Relaxed structures from a DFT study of the reaction Si-H* + MoOCl4 → Si-MoOCl3* + HCl (ligand exchange on a hydrogen-ended surface) on Si(100)-(2×1), with one H on each dimer atom

They can include metastable forms and reference structures, such as a clean host or a free molecule. Learned potentials proposed many of the starting structures, and made any amorphous part.

A slab (Cl4H24MoOSi56), relaxed in r2SCAN+rVV10 with the first 32 atoms held:
86
Lattice="10.8715 0 0 0 10.8715 0 0 0 27.5" pbc="T T F"
H 0.806 0.806 6.006
H 6.239 0.804 6
H 1.912 1.912 6.006
H 7.35 1.914 6
H 3.524 3.524 6.006
H 8.957 3.522 6
H 4.63 4.63 6.006
H 10.068 4.632 6
H 0.804 6.239 6
H 6.242 6.242 6.006
H 7.348 7.348 6.006
H 1.914 7.35 6
H 3.522 8.957 6
H 8.959 8.959 6.006
H 4.632 10.068 6
H 10.066 10.066 6.006
Si 0 0 6.928
Si 5.436 0 6.928
Si 2.718 2.718 6.928
Si 8.154 2.718 6.928
Si 0 5.436 6.928
Si 5.436 5.436 6.928
Si 2.718 8.154 6.928
Si 8.154 8.154 6.928
Si 4.077 1.359 8.287
Si 9.513 1.359 8.287
Si 1.359 4.077 8.287
Si 6.795 4.077 8.287
Si 4.077 6.795 8.287
Si 9.513 6.795 8.287
Si 1.359 9.513 8.287
Si 6.795 9.513 8.287
Si 10.849 2.739 9.646
Si 8.175 5.413 9.644
Si 2.697 5.457 9.649
Si 0.022 8.132 9.649
Si 5.414 8.18 9.648
Si 2.744 10.85 9.645
Si 8.129 0.023 9.651
Si 5.458 2.694 9.65
Si 1.366 1.362 10.917
Si 4.078 4.075 10.925
Si 6.794 6.794 10.918
Si 9.509 9.511 10.926
Si 6.788 1.354 11.093
Si 9.502 4.069 11.079
Si 1.362 6.798 11.083
Si 4.088 9.526 11.086
Si 0.005 0.003 12.231
Si 2.725 2.71 12.246
Si 5.441 5.434 12.24
Si 8.146 8.151 12.246
Si 5.432 0.009 12.526
Si 8.139 2.718 12.501
Si 10.866 5.426 12.474
Si 2.733 8.164 12.483
Si 9.598 1.298 13.721
Si 1.426 4.001 13.71
Si 6.707 4.151 13.747
Si 4.165 6.733 13.718
Si 9.433 6.846 13.715
Si 1.301 9.597 13.715
Si 3.995 1.447 13.775
Si 6.857 9.422 13.76
Si 3.196 4.963 14.929
Si 10.411 8.613 14.922
Si 8.73 10.311 14.863
Si 2.189 0.517 14.975
Si 0.498 2.227 14.962
Si 4.894 3.271 14.976
Si 7.657 5.925 14.969
Si 5.951 7.62 14.991
H 0.106 2.63 16.34
H 2.808 5.348 16.317
H 10.759 8.272 16.33
H 8.497 10.598 16.321
H 2.523 0.124 16.371
O 7.683 2.023 16.435
H 5.212 3.002 16.399
H 8.054 5.539 16.352
H 5.553 7.957 16.382
Cl 5.495 0.088 16.648
Mo 7.433 0.941 17.698
Cl 7.616 9.588 18.52
Cl 9.527 1.256 18.609
Cl 6.294 2.083 19.252

A slab (Cl4H24MoOSi56), relaxed in r2SCAN+rVV10 with the first 32 atoms held:
86
Lattice="10.8715 0 0 0 10.8715 0 0 0 27.5" pbc="T T F"
H 0.806 0.806 6.005
H 6.239 0.804 6
H 1.912 1.912 6.005
H 7.35 1.914 6
H 3.524 3.524 6.005
H 8.957 3.522 6
H 4.63 4.63 6.005
H 10.068 4.632 6
H 0.804 6.239 6
H 6.242 6.242 6.005
H 7.348 7.348 6.005
H 1.914 7.35 6
H 3.522 8.957 6
H 8.959 8.959 6.005
H 4.632 10.068 6
H 10.066 10.066 6.005
Si 0 0 6.928
Si 5.436 0 6.928
Si 2.718 2.718 6.928
Si 8.154 2.718 6.928
Si 0 5.436 6.928
Si 5.436 5.436 6.928
Si 2.718 8.154 6.928
Si 8.154 8.154 6.928
Si 4.077 1.359 8.287
Si 9.513 1.359 8.287
Si 1.359 4.077 8.287
Si 6.795 4.077 8.287
Si 4.077 6.795 8.287
Si 9.513 6.795 8.287
Si 1.359 9.513 8.287
Si 6.795 9.513 8.287
Si 8.131 0.023 9.65
Si 5.459 2.695 9.647
Si 10.848 2.742 9.648
Si 8.176 5.412 9.642
Si 0.023 8.13 9.648
Si 5.413 8.177 9.648
Si 2.741 10.848 9.643
Si 2.696 5.458 9.65
Si 1.366 1.36 10.914
Si 4.078 4.075 10.925
Si 6.794 6.787 10.913
Si 9.512 9.512 10.922
Si 6.793 1.361 11.088
Si 9.51 4.079 11.082
Si 1.358 6.796 11.089
Si 4.075 9.515 11.083
Si 0.01 0.003 12.232
Si 2.721 2.714 12.244
Si 5.442 5.432 12.244
Si 8.15 8.143 12.233
Si 5.425 0.006 12.494
Si 8.147 2.729 12.495
Si 10.867 5.434 12.496
Si 2.719 8.157 12.496
Si 9.605 1.303 13.71
Si 3.997 1.436 13.748
Si 1.433 3.997 13.728
Si 6.716 4.157 13.75
Si 4.159 6.722 13.727
Si 9.43 6.868 13.735
Si 6.85 9.42 13.712
Si 1.286 9.596 13.736
Si 8.676 10.349 14.849
Si 3.22 4.935 14.949
Si 2.207 0.51 14.977
Si 0.507 2.215 14.973
Si 4.921 3.231 14.973
Si 7.643 5.948 14.977
Si 5.939 7.648 14.975
Si 10.369 8.656 14.957
H 8.239 10.788 16.193
H 2.834 5.323 16.336
H 2.585 0.121 16.364
H 0.117 2.617 16.352
H 5.279 2.872 16.372
H 8.029 5.57 16.366
H 5.532 8.036 16.352
H 10.722 8.308 16.361
Cl 5.759 0.135 17.496
Cl 8.02 2.397 17.492
Cl 10.224 0.199 18.234
Cl 7.958 8.805 18.233
Mo 7.91 0.248 18.374
O 7.644 0.517 19.98

A slab (Cl4H24MoOSi56), relaxed in r2SCAN+rVV10 with the first 32 atoms held:
86
Lattice="10.8715 0 0 0 10.8715 0 0 0 27.5" pbc="T T F"
H 0.806 0.806 6.005
H 6.239 0.804 6
H 1.912 1.912 6.005
H 7.35 1.914 6
H 3.524 3.524 6.005
H 8.957 3.522 6
H 4.63 4.63 6.005
H 10.068 4.632 6
H 0.804 6.239 6
H 6.242 6.242 6.005
H 7.348 7.348 6.005
H 1.914 7.35 6
H 3.522 8.957 6
H 8.959 8.959 6.005
H 4.632 10.068 6
H 10.066 10.066 6.005
Si 0 0 6.928
Si 5.436 0 6.928
Si 2.718 2.718 6.928
Si 8.154 2.718 6.928
Si 0 5.436 6.928
Si 5.436 5.436 6.928
Si 2.718 8.154 6.928
Si 8.154 8.154 6.928
Si 4.077 1.359 8.287
Si 9.513 1.359 8.287
Si 1.359 4.077 8.287
Si 6.795 4.077 8.287
Si 4.077 6.795 8.287
Si 9.513 6.795 8.287
Si 1.359 9.513 8.287
Si 6.795 9.513 8.287
Si 8.131 0.025 9.647
Si 5.461 2.695 9.647
Si 10.846 2.741 9.647
Si 8.177 5.41 9.647
Si 2.696 5.459 9.647
Si 0.023 8.132 9.647
Si 5.413 8.175 9.647
Si 2.739 10.848 9.647
Si 1.354 1.357 10.919
Si 4.081 4.078 10.919
Si 6.793 6.79 10.919
Si 9.514 9.517 10.919
Si 6.799 1.364 11.088
Si 9.508 4.072 11.088
Si 1.359 6.795 11.084
Si 4.077 9.513 11.084
Si 10.867 0.005 12.247
Si 2.718 2.718 12.228
Si 5.441 5.431 12.247
Si 8.154 8.154 12.227
Si 5.438 0.002 12.489
Si 8.154 2.718 12.513
Si 10.87 5.434 12.489
Si 2.718 8.153 12.494
Si 3.999 1.438 13.718
Si 1.437 3.998 13.718
Si 4.154 6.718 13.73
Si 9.434 6.873 13.718
Si 6.874 9.434 13.718
Si 1.282 9.59 13.73
Si 9.59 1.281 13.754
Si 6.717 4.154 13.754
Si 2.218 0.507 14.952
Si 0.522 2.213 14.958
Si 4.913 3.223 14.959
Si 3.218 4.929 14.952
Si 7.649 5.958 14.958
Si 5.943 7.653 14.952
Si 10.364 8.654 14.952
Si 8.659 10.349 14.958
H 2.607 0.128 16.341
H 0.19 2.618 16.35
H 2.829 5.308 16.341
H 8.055 5.626 16.349
H 5.564 8.043 16.341
H 10.743 8.264 16.341
H 8.252 10.681 16.35
O 8.149 2.712 16.395
H 5.245 2.816 16.35
Mo 8.151 2.715 18.056
Cl 6.568 1.137 18.604
Cl 9.725 1.142 18.645
Cl 6.58 4.292 18.643
Cl 9.732 4.299 18.594

A slab (Cl4H24MoOSi56), relaxed in r2SCAN+rVV10 with the first 32 atoms held:
86
Lattice="10.8715 0 0 0 10.8715 0 0 0 27.5" pbc="T T F"
H 0.806 0.806 6.005
H 6.239 0.804 6
H 1.912 1.912 6.005
H 7.35 1.914 6
H 3.524 3.524 6.005
H 8.957 3.522 6
H 4.63 4.63 6.005
H 10.068 4.632 6
H 0.804 6.239 6
H 6.242 6.242 6.005
H 7.348 7.348 6.005
H 1.914 7.35 6
H 3.522 8.957 6
H 8.959 8.959 6.005
H 4.632 10.068 6
H 10.066 10.066 6.005
Si 0 0 6.928
Si 5.436 0 6.928
Si 2.718 2.718 6.928
Si 8.154 2.718 6.928
Si 0 5.436 6.928
Si 5.436 5.436 6.928
Si 2.718 8.154 6.928
Si 8.154 8.154 6.928
Si 4.077 1.359 8.287
Si 9.513 1.359 8.287
Si 1.359 4.077 8.287
Si 6.795 4.077 8.287
Si 4.077 6.795 8.287
Si 9.513 6.795 8.287
Si 1.359 9.513 8.287
Si 6.795 9.513 8.287
Si 8.131 0.026 9.649
Si 5.461 2.695 9.649
Si 10.846 2.741 9.649
Si 8.177 5.41 9.649
Si 2.697 5.459 9.648
Si 0.023 8.132 9.648
Si 5.413 8.175 9.648
Si 2.739 10.849 9.648
Si 1.354 1.357 10.92
Si 4.082 4.079 10.92
Si 6.793 6.789 10.92
Si 9.514 9.518 10.92
Si 6.8 1.364 11.089
Si 9.507 4.071 11.089
Si 1.359 6.795 11.084
Si 4.077 9.513 11.084
Si 10.866 0.006 12.249
Si 2.718 2.718 12.228
Si 5.441 5.43 12.249
Si 8.154 8.154 12.228
Si 5.438 0.002 12.493
Si 8.154 2.718 12.52
Si 10.869 5.433 12.493
Si 2.718 8.154 12.498
Si 3.998 1.439 13.719
Si 1.437 3.996 13.719
Si 4.154 6.717 13.731
Si 9.432 6.873 13.719
Si 6.875 9.434 13.718
Si 1.281 9.59 13.731
Si 9.59 1.281 13.759
Si 6.717 4.155 13.759
Si 2.218 0.508 14.957
Si 0.523 2.213 14.966
Si 4.912 3.222 14.966
Si 3.218 4.928 14.957
Si 7.649 5.959 14.966
Si 5.943 7.654 14.957
Si 10.363 8.654 14.957
Si 8.658 10.348 14.965
H 2.611 0.125 16.343
O 8.157 2.72 16.33
H 2.825 5.31 16.343
H 5.561 8.046 16.343
H 10.746 8.261 16.343
H 0.195 2.624 16.355
H 5.241 2.811 16.355
H 8.06 5.631 16.355
H 8.246 10.676 16.354
Mo 8.156 2.719 17.994
Cl 6.57 1.134 18.539
Cl 9.743 4.305 18.54
Cl 9.731 1.143 18.597
Cl 6.58 4.296 18.594

A slab (Cl4H24MoOSi56), relaxed in r2SCAN+rVV10 with the first 32 atoms held:
86
Lattice="10.8715 0 0 0 10.8715 0 0 0 27.5" pbc="T T F"
H 0.806 0.806 6.005
H 6.239 0.804 6
H 1.912 1.912 6.005
H 7.35 1.914 6
H 3.524 3.524 6.005
H 8.957 3.522 6
H 4.63 4.63 6.005
H 10.068 4.632 6
H 0.804 6.239 6
H 6.242 6.242 6.005
H 7.348 7.348 6.005
H 1.914 7.35 6
H 3.522 8.957 6
H 8.959 8.959 6.005
H 4.632 10.068 6
H 10.066 10.066 6.005
Si 0 0 6.928
Si 5.436 0 6.928
Si 2.718 2.718 6.928
Si 8.154 2.718 6.928
Si 0 5.436 6.928
Si 5.436 5.436 6.928
Si 2.718 8.154 6.928
Si 8.154 8.154 6.928
Si 4.077 1.359 8.287
Si 9.513 1.359 8.287
Si 1.359 4.077 8.287
Si 6.795 4.077 8.287
Si 4.077 6.795 8.287
Si 9.513 6.795 8.287
Si 1.359 9.513 8.287
Si 6.795 9.513 8.287
Si 8.129 0.022 9.648
Si 5.459 2.691 9.645
Si 10.85 2.741 9.647
Si 8.177 5.416 9.647
Si 2.694 5.457 9.647
Si 0.02 8.131 9.647
Si 5.413 8.178 9.648
Si 2.745 10.848 9.645
Si 1.366 1.36 10.916
Si 4.076 4.069 10.916
Si 6.797 6.8 10.922
Si 9.508 9.51 10.922
Si 6.79 1.355 11.088
Si 9.512 4.08 11.083
Si 1.356 6.795 11.083
Si 4.081 9.517 11.089
Si 2.722 2.714 12.245
Si 5.438 5.428 12.224
Si 0.008 10.869 12.224
Si 8.145 8.162 12.254
Si 5.435 0 12.512
Si 8.152 2.719 12.486
Si 10.868 5.439 12.495
Si 2.717 8.156 12.487
Si 9.595 1.281 13.703
Si 1.434 4.001 13.728
Si 6.717 4.154 13.725
Si 4.155 6.712 13.704
Si 9.433 6.875 13.737
Si 1.282 9.59 13.725
Si 3.999 1.437 13.751
Si 6.867 9.44 13.764
Si 0.498 2.211 14.946
Si 3.225 4.937 14.946
Si 2.197 0.508 14.962
Si 4.928 3.238 14.962
Si 7.642 5.939 14.957
Si 5.929 7.627 14.951
Si 10.367 8.666 14.958
Si 8.68 10.379 14.95
H 0.101 2.589 16.333
H 2.846 5.334 16.333
H 8.017 5.552 16.348
H 5.476 7.94 16.329
H 10.755 8.291 16.348
H 8.366 10.834 16.327
H 2.543 0.12 16.358
H 5.317 2.892 16.358
Cl 5.451 10.851 17.236
O 7.628 8.691 17.825
Mo 6.68 9.637 18.801
Cl 7.851 0.714 19.129
Cl 4.742 8.453 19.143
Cl 7.304 9.027 20.915

A slab (Cl4H24MoOSi56, net moment 0.7 μB), relaxed in r2SCAN+rVV10 with the first 32 atoms held:
86
Lattice="10.8715 0 0 0 10.8715 0 0 0 27.5" pbc="T T F"
H 0.806 0.806 6.005
H 6.239 0.804 6
H 1.912 1.912 6.005
H 7.35 1.914 6
H 3.524 3.524 6.005
H 8.957 3.522 6
H 4.63 4.63 6.005
H 10.068 4.632 6
H 0.804 6.239 6
H 6.242 6.242 6.005
H 7.348 7.348 6.005
H 1.914 7.35 6
H 3.522 8.957 6
H 8.959 8.959 6.005
H 4.632 10.068 6
H 10.066 10.066 6.005
Si 0 0 6.928
Si 5.436 0 6.928
Si 2.718 2.718 6.928
Si 8.154 2.718 6.928
Si 0 5.436 6.928
Si 5.436 5.436 6.928
Si 2.718 8.154 6.928
Si 8.154 8.154 6.928
Si 4.077 1.359 8.287
Si 9.513 1.359 8.287
Si 1.359 4.077 8.287
Si 6.795 4.077 8.287
Si 4.077 6.795 8.287
Si 9.513 6.795 8.287
Si 1.359 9.513 8.287
Si 6.795 9.513 8.287
Si 8.128 0.022 9.65
Si 5.459 2.69 9.648
Si 10.85 2.741 9.648
Si 8.176 5.416 9.648
Si 2.695 5.457 9.649
Si 0.019 8.132 9.648
Si 5.414 8.179 9.65
Si 2.746 10.849 9.648
Si 1.367 1.361 10.918
Si 4.075 4.069 10.918
Si 6.798 6.802 10.923
Si 9.506 9.509 10.923
Si 6.787 1.351 11.091
Si 9.51 4.077 11.082
Si 1.358 6.797 11.082
Si 4.085 9.521 11.091
Si 5.438 5.43 12.224
Si 0.006 10.869 12.224
Si 2.724 2.712 12.25
Si 8.143 8.165 12.259
Si 5.436 0 12.531
Si 8.148 2.714 12.49
Si 10.869 5.439 12.493
Si 2.721 8.159 12.49
Si 9.591 1.277 13.705
Si 1.432 4.004 13.724
Si 6.714 4.152 13.722
Si 4.159 6.716 13.704
Si 9.435 6.872 13.731
Si 1.284 9.594 13.722
Si 3.995 1.441 13.768
Si 6.87 9.437 13.782
Si 0.49 2.217 14.946
Si 3.219 4.946 14.946
Si 2.184 0.512 14.974
Si 4.923 3.252 14.973
Si 7.648 5.931 14.956
Si 5.937 7.616 14.966
Si 10.377 8.659 14.956
Si 8.692 10.369 14.966
H 0.091 2.601 16.33
H 2.835 5.346 16.33
H 8.03 5.537 16.342
H 10.77 8.276 16.342
H 2.501 0.12 16.373
H 5.316 2.937 16.372
H 5.49 7.901 16.35
H 8.408 10.815 16.352
Cl 5.412 0.028 16.76
O 7.433 8.865 17.981
Mo 6.373 9.929 18.682
Cl 7.465 1.07 18.905
Cl 4.354 8.848 18.898
Cl 6.697 9.598 20.922

A slab (Cl4H24MoOSi56), relaxed in r2SCAN+rVV10 with the first 32 atoms held:
86
Lattice="10.8715 0 0 0 10.8715 0 0 0 27.5" pbc="T T F"
H 0.806 0.806 6.006
H 6.239 0.804 6
H 1.912 1.912 6.006
H 7.35 1.914 6
H 3.524 3.524 6.006
H 8.957 3.522 6
H 4.63 4.63 6.006
H 10.068 4.632 6
H 0.804 6.239 6
H 6.242 6.242 6.006
H 7.348 7.348 6.006
H 1.914 7.35 6
H 3.522 8.957 6
H 8.959 8.959 6.006
H 4.632 10.068 6
H 10.066 10.066 6.006
Si 0 0 6.928
Si 5.436 0 6.928
Si 2.718 2.718 6.928
Si 8.154 2.718 6.928
Si 0 5.436 6.928
Si 5.436 5.436 6.928
Si 2.718 8.154 6.928
Si 8.154 8.154 6.928
Si 4.077 1.359 8.287
Si 9.513 1.359 8.287
Si 1.359 4.077 8.287
Si 6.795 4.077 8.287
Si 4.077 6.795 8.287
Si 9.513 6.795 8.287
Si 1.359 9.513 8.287
Si 6.795 9.513 8.287
Si 5.459 2.695 9.65
Si 10.848 2.741 9.648
Si 8.177 5.412 9.643
Si 0.023 8.132 9.649
Si 5.413 8.178 9.647
Si 2.742 10.849 9.644
Si 8.13 0.024 9.651
Si 2.696 5.458 9.651
Si 1.365 1.361 10.915
Si 4.078 4.076 10.926
Si 6.793 6.789 10.915
Si 9.512 9.514 10.924
Si 6.793 1.361 11.091
Si 9.507 4.076 11.083
Si 1.359 6.795 11.087
Si 4.078 9.518 11.083
Si 0.009 0.005 12.235
Si 2.721 2.712 12.244
Si 5.441 5.433 12.244
Si 8.149 8.145 12.233
Si 5.428 0.007 12.501
Si 8.147 2.726 12.502
Si 10.867 5.431 12.491
Si 2.723 8.159 12.491
Si 9.604 1.302 13.721
Si 1.429 3.995 13.724
Si 4.159 6.725 13.724
Si 9.43 6.862 13.728
Si 6.852 9.421 13.718
Si 1.292 9.595 13.728
Si 3.997 1.44 13.753
Si 6.714 4.157 13.753
Si 3.21 4.944 14.942
Si 10.382 8.643 14.944
Si 8.691 10.333 14.852
Si 2.207 0.508 14.977
Si 0.509 2.215 14.976
Si 4.91 3.245 14.972
Si 7.646 5.948 14.977
Si 5.939 7.646 14.975
H 8.31 10.706 16.233
H 2.823 5.331 16.329
H 2.579 0.116 16.365
H 0.129 2.619 16.358
H 5.248 2.906 16.379
H 8.038 5.577 16.365
H 5.538 8.029 16.356
H 10.729 8.296 16.35
Cl 7.965 2.468 17.241
Cl 5.694 0.202 17.264
Mo 7.763 0.41 18.316
Cl 10.076 0.355 18.384
Cl 7.811 8.969 18.408
O 7.346 0.844 19.854

A slab (Cl3H23MoOSi56), relaxed in r2SCAN+rVV10 with the first 32 atoms held:
84
Lattice="10.8715 0 0 0 10.8715 0 0 0 27.5" pbc="T T F"
H 0.806 0.806 6.005
H 6.239 0.804 6
H 1.912 1.912 6.005
H 7.35 1.914 6
H 3.524 3.524 6.005
H 8.957 3.522 6
H 4.63 4.63 6.005
H 10.068 4.632 6
H 0.804 6.239 6
H 6.242 6.242 6.005
H 7.348 7.348 6.005
H 1.914 7.35 6
H 3.522 8.957 6
H 8.959 8.959 6.005
H 4.632 10.068 6
H 10.066 10.066 6.005
Si 0 0 6.928
Si 5.436 0 6.928
Si 2.718 2.718 6.928
Si 8.154 2.718 6.928
Si 0 5.436 6.928
Si 5.436 5.436 6.928
Si 2.718 8.154 6.928
Si 8.154 8.154 6.928
Si 4.077 1.359 8.287
Si 9.513 1.359 8.287
Si 1.359 4.077 8.287
Si 6.795 4.077 8.287
Si 4.077 6.795 8.287
Si 9.513 6.795 8.287
Si 1.359 9.513 8.287
Si 6.795 9.513 8.287
Si 8.131 0.023 9.649
Si 5.462 2.691 9.645
Si 10.846 2.743 9.649
Si 8.176 5.413 9.645
Si 2.694 5.458 9.647
Si 0.02 8.132 9.646
Si 5.414 8.177 9.65
Si 2.742 10.849 9.647
Si 1.357 1.359 10.917
Si 4.079 4.072 10.913
Si 6.796 6.793 10.921
Si 9.511 9.512 10.923
Si 6.8 1.361 11.09
Si 9.505 4.078 11.087
Si 1.352 6.794 11.082
Si 4.083 9.519 11.088
Si 10.866 0.006 12.238
Si 2.723 2.713 12.231
Si 5.44 5.426 12.232
Si 8.156 8.151 12.244
Si 5.449 0.003 12.509
Si 8.151 2.721 12.509
Si 10.86 5.439 12.498
Si 2.712 8.158 12.483
Si 9.585 1.28 13.739
Si 4.004 1.439 13.734
Si 1.432 3.996 13.71
Si 6.709 4.154 13.747
Si 4.15 6.719 13.699
Si 9.426 6.874 13.748
Si 6.887 9.432 13.743
Si 1.277 9.591 13.721
Si 2.219 0.499 14.95
Si 3.21 4.943 14.934
Si 0.526 2.204 14.951
Si 4.902 3.241 14.964
Si 7.626 5.949 14.973
Si 5.919 7.648 14.952
Si 10.368 8.669 14.968
Si 8.668 10.385 15.006
H 2.594 0.115 16.341
H 0.196 2.596 16.348
H 2.821 5.336 16.319
H 5.459 8.016 16.318
H 10.808 8.276 16.335
H 5.224 2.883 16.371
H 8.001 5.567 16.364
Cl 8.089 2.247 16.599
O 5.889 0.086 16.896
Mo 7.507 0.113 17.284
Cl 8.021 8.756 17.594
Cl 8.096 0.609 19.438

A slab (Cl3H23MoOSi56), relaxed in r2SCAN+rVV10 with the first 32 atoms held:
84
Lattice="10.8715 0 0 0 10.8715 0 0 0 27.5" pbc="T T F"
H 0.806 0.806 6.005
H 6.239 0.804 6
H 1.912 1.912 6.005
H 7.35 1.914 6
H 3.524 3.524 6.005
H 8.957 3.522 6
H 4.63 4.63 6.005
H 10.068 4.632 6
H 0.804 6.239 6
H 6.242 6.242 6.005
H 7.348 7.348 6.005
H 1.914 7.35 6
H 3.522 8.957 6
H 8.959 8.959 6.005
H 4.632 10.068 6
H 10.066 10.066 6.005
Si 0 0 6.928
Si 5.436 0 6.928
Si 2.718 2.718 6.928
Si 8.154 2.718 6.928
Si 0 5.436 6.928
Si 5.436 5.436 6.928
Si 2.718 8.154 6.928
Si 8.154 8.154 6.928
Si 4.077 1.359 8.287
Si 9.513 1.359 8.287
Si 1.359 4.077 8.287
Si 6.795 4.077 8.287
Si 4.077 6.795 8.287
Si 9.513 6.795 8.287
Si 1.359 9.513 8.287
Si 6.795 9.513 8.287
Si 8.132 0.024 9.646
Si 5.463 2.693 9.643
Si 10.848 2.737 9.645
Si 8.177 5.407 9.644
Si 2.696 5.46 9.642
Si 0.023 8.135 9.642
Si 5.411 8.179 9.642
Si 2.737 10.851 9.646
Si 1.351 1.355 10.929
Si 4.08 4.076 10.911
Si 6.792 6.793 10.911
Si 9.516 9.516 10.923
Si 6.795 1.356 11.09
Si 9.504 4.061 11.087
Si 1.362 6.802 11.079
Si 4.082 9.523 11.082
Si 2.725 2.717 12.224
Si 5.436 5.435 12.23
Si 8.156 8.147 12.221
Si 10.865 10.868 12.262
Si 5.438 0.006 12.497
Si 8.148 2.703 12.51
Si 10.869 5.431 12.46
Si 2.725 8.167 12.478
Si 4.003 1.453 13.738
Si 1.431 4.005 13.691
Si 6.712 4.156 13.732
Si 4.156 6.73 13.712
Si 9.437 6.855 13.701
Si 6.878 9.425 13.721
Si 1.301 9.594 13.738
Si 9.582 1.271 13.779
Si 0.517 2.241 14.949
Si 3.194 4.96 14.919
Si 7.655 5.94 14.943
Si 5.949 7.637 14.942
Si 10.402 8.608 14.934
Si 2.214 0.527 14.96
Si 4.898 3.274 14.951
Si 8.677 10.29 14.978
Cl 6.07 0.304 16.332
H 0.166 2.7 16.322
H 2.803 5.339 16.309
H 8.042 5.565 16.334
H 5.574 8.01 16.337
H 10.772 8.168 16.309
H 2.603 0.157 16.352
H 5.246 2.982 16.37
Mo 8.067 0.128 17.445
Cl 10.356 0.061 17.487
Cl 7.924 2.24 18.294
O 7.732 9.646 18.35

A slab (Cl3H23MoOSi56), relaxed in r2SCAN+rVV10 with the first 32 atoms held:
84
Lattice="10.8715 0 0 0 10.8715 0 0 0 27.5" pbc="T T F"
H 0.806 0.806 6.006
H 6.239 0.804 6
H 1.912 1.912 6.006
H 7.35 1.914 6
H 3.524 3.524 6.006
H 8.957 3.522 6
H 4.63 4.63 6.006
H 10.068 4.632 6
H 0.804 6.239 6
H 6.242 6.242 6.006
H 7.348 7.348 6.006
H 1.914 7.35 6
H 3.522 8.957 6
H 8.959 8.959 6.006
H 4.632 10.068 6
H 10.066 10.066 6.006
Si 0 0 6.928
Si 5.436 0 6.928
Si 2.718 2.718 6.928
Si 8.154 2.718 6.928
Si 0 5.436 6.928
Si 5.436 5.436 6.928
Si 2.718 8.154 6.928
Si 8.154 8.154 6.928
Si 4.077 1.359 8.287
Si 9.513 1.359 8.287
Si 1.359 4.077 8.287
Si 6.795 4.077 8.287
Si 4.077 6.795 8.287
Si 9.513 6.795 8.287
Si 1.359 9.513 8.287
Si 6.795 9.513 8.287
Si 8.129 0.019 9.641
Si 5.455 2.697 9.643
Si 10.85 2.739 9.641
Si 8.174 5.422 9.644
Si 2.689 5.462 9.643
Si 0.027 8.126 9.646
Si 5.422 8.175 9.649
Si 2.74 10.849 9.641
Si 1.362 1.36 10.918
Si 4.071 4.081 10.914
Si 6.809 6.805 10.942
Si 9.511 9.508 10.913
Si 6.792 1.353 11.076
Si 9.517 4.086 11.069
Si 1.36 6.794 11.096
Si 4.069 9.505 11.076
Si 2.72 2.717 12.236
Si 5.423 5.445 12.228
Si 0.004 10.855 12.221
Si 8.202 8.145 12.274
Si 5.415 0.004 12.47
Si 8.139 2.739 12.452
Si 10.867 5.429 12.491
Si 2.712 8.166 12.495
Si 9.633 1.347 13.665
Si 3.989 1.429 13.733
Si 1.439 4 13.728
Si 6.699 4.151 13.703
Si 4.149 6.723 13.735
Si 6.825 9.404 13.703
Si 1.248 9.584 13.731
Si 9.461 6.846 13.785
Si 4.924 3.221 14.94
Si 8.5 10.563 14.853
Si 2.205 0.49 14.951
Si 0.526 2.214 14.965
Si 3.225 4.928 14.951
Si 7.643 5.896 14.957
Si 5.95 7.615 14.974
Si 10.659 8.356 15.142
H 0.817 7.585 15.901
H 2.601 0.113 16.338
H 0.094 2.594 16.339
H 5.314 2.857 16.333
H 2.849 5.298 16.346
H 7.945 5.425 16.333
H 5.584 8.029 16.36
Cl 7.63 0.63 16.623
Mo 9.333 9.696 17.079
O 10.718 10.566 17.327
Cl 9.529 7.408 17.613
Cl 8.148 9.679 19.098

A slab (Cl3H23MoOSi56), relaxed in r2SCAN+rVV10 with the first 32 atoms held:
84
Lattice="10.8715 0 0 0 10.8715 0 0 0 27.5" pbc="T T F"
H 0.806 0.806 6.006
H 6.239 0.804 6
H 1.912 1.912 6.006
H 7.35 1.914 6
H 3.524 3.524 6.006
H 8.957 3.522 6
H 4.63 4.63 6.006
H 10.068 4.632 6
H 0.804 6.239 6
H 6.242 6.242 6.006
H 7.348 7.348 6.006
H 1.914 7.35 6
H 3.522 8.957 6
H 8.959 8.959 6.006
H 4.632 10.068 6
H 10.066 10.066 6.006
Si 0 0 6.928
Si 5.436 0 6.928
Si 2.718 2.718 6.928
Si 8.154 2.718 6.928
Si 0 5.436 6.928
Si 5.436 5.436 6.928
Si 2.718 8.154 6.928
Si 8.154 8.154 6.928
Si 4.077 1.359 8.287
Si 9.513 1.359 8.287
Si 1.359 4.077 8.287
Si 6.795 4.077 8.287
Si 4.077 6.795 8.287
Si 9.513 6.795 8.287
Si 1.359 9.513 8.287
Si 6.795 9.513 8.287
Si 8.128 0.023 9.646
Si 5.458 2.692 9.643
Si 10.848 2.742 9.644
Si 8.177 5.418 9.644
Si 2.696 5.457 9.645
Si 0.022 8.128 9.642
Si 5.416 8.179 9.645
Si 2.746 10.849 9.642
Si 1.369 1.364 10.912
Si 4.078 4.072 10.919
Si 6.794 6.799 10.925
Si 9.51 9.51 10.917
Si 6.791 1.359 11.087
Si 9.504 4.075 11.08
Si 1.356 6.793 11.082
Si 4.085 9.519 11.086
Si 2.723 2.714 12.242
Si 5.443 5.426 12.231
Si 0.012 10.865 12.215
Si 8.165 8.151 12.253
Si 5.432 0.013 12.506
Si 8.138 2.725 12.483
Si 10.865 5.428 12.479
Si 2.726 8.154 12.469
Si 9.596 1.292 13.682
Si 1.426 3.998 13.719
Si 6.708 4.149 13.743
Si 4.153 6.716 13.7
Si 9.432 6.847 13.74
Si 6.845 9.422 13.748
Si 1.296 9.586 13.706
Si 3.995 1.442 13.76
Si 0.493 2.208 14.935
Si 3.205 4.947 14.93
Si 10.421 8.611 14.94
Si 8.743 10.328 14.881
Si 2.192 0.504 14.951
Si 4.906 3.25 14.967
Si 7.639 5.93 14.969
Si 5.926 7.622 14.963
O 7.493 1.669 15.98
H 0.087 2.58 16.322
H 2.822 5.345 16.317
H 5.471 7.985 16.332
H 10.824 8.271 16.331
H 2.529 0.114 16.35
H 5.229 2.931 16.384
H 8.019 5.546 16.358
Mo 7.62 0.315 16.988
Cl 5.401 10.851 17.302
Cl 8.038 8.896 17.512
Cl 8.922 1.113 18.626
